Relaxed structures: SrMg2Ir4Si4

In SrMg2Ir4Si4 at 5 GPa, every Ir atom was replaced by Co, Rh or Pt. Each began in the structure of SrMg2Ir4Si4, and the atoms and the lattice relaxed at 5 GPa within its symmetry.

SrMg2Co4Si4 (I-42m), at 5 GPa, relaxed in r2SCAN (VASP):
{"group": "I-42m", "cell": {"a": 6.587, "c": 7.5}, "sites": [["Co", "8i", 0.1396, 0.1396, 0.3862], ["Mg", "4c", 0, 0.5, 0], ["Si", "8i", 0.1921, 0.1921, 0.6836], ["Sr", "2a", 0, 0, 0]]}

SrMg2Co4Si4 (I-42m), at 5 GPa, relaxed in PBEsol (Quantum ESPRESSO):
{"group": "I-42m", "cell": {"a": 6.552, "c": 7.483}, "sites": [["Co", "8i", 0.1393, 0.1393, 0.3872], ["Mg", "4c", 0, 0.5, 0], ["Si", "8i", 0.1924, 0.1924, 0.6855], ["Sr", "2a", 0, 0, 0]]}

SrMg2Rh4Si4 (I-42m), at 5 GPa, relaxed in r2SCAN (VASP):
{"group": "I-42m", "cell": {"a": 6.881, "c": 7.935}, "sites": [["Mg", "4c", 0, 0.5, 0], ["Rh", "8i", 0.1495, 0.1495, 0.3808], ["Si", "8i", 0.1877, 0.1877, 0.6793], ["Sr", "2a", 0, 0, 0]]}

SrMg2Rh4Si4 (I-42m), at 5 GPa, relaxed in PBEsol (Quantum ESPRESSO):
{"group": "I-42m", "cell": {"a": 6.851, "c": 7.911}, "sites": [["Mg", "4c", 0, 0.5, 0], ["Rh", "8i", 0.149, 0.149, 0.3816], ["Si", "8i", 0.1878, 0.1878, 0.6805], ["Sr", "2a", 0, 0, 0]]}

SrMg2Pt4Si4 (I-42m), at 5 GPa, relaxed in r2SCAN (VASP):
{"group": "I-42m", "cell": {"a": 6.882, "c": 8.262}, "sites": [["Mg", "4c", 0, 0.5, 0], ["Pt", "8i", 0.1664, 0.1664, 0.3888], ["Si", "8i", 0.1815, 0.1815, 0.6814], ["Sr", "2a", 0, 0, 0]]}

SrMg2Pt4Si4 (I-42m), at 5 GPa, relaxed in PBEsol (Quantum ESPRESSO):
{"group": "I-42m", "cell": {"a": 6.849, "c": 8.236}, "sites": [["Mg", "4c", 0, 0.5, 0], ["Pt", "8i", 0.1653, 0.1653, 0.3893], ["Si", "8i", 0.1815, 0.1815, 0.6824], ["Sr", "2a", 0, 0, 0]]}
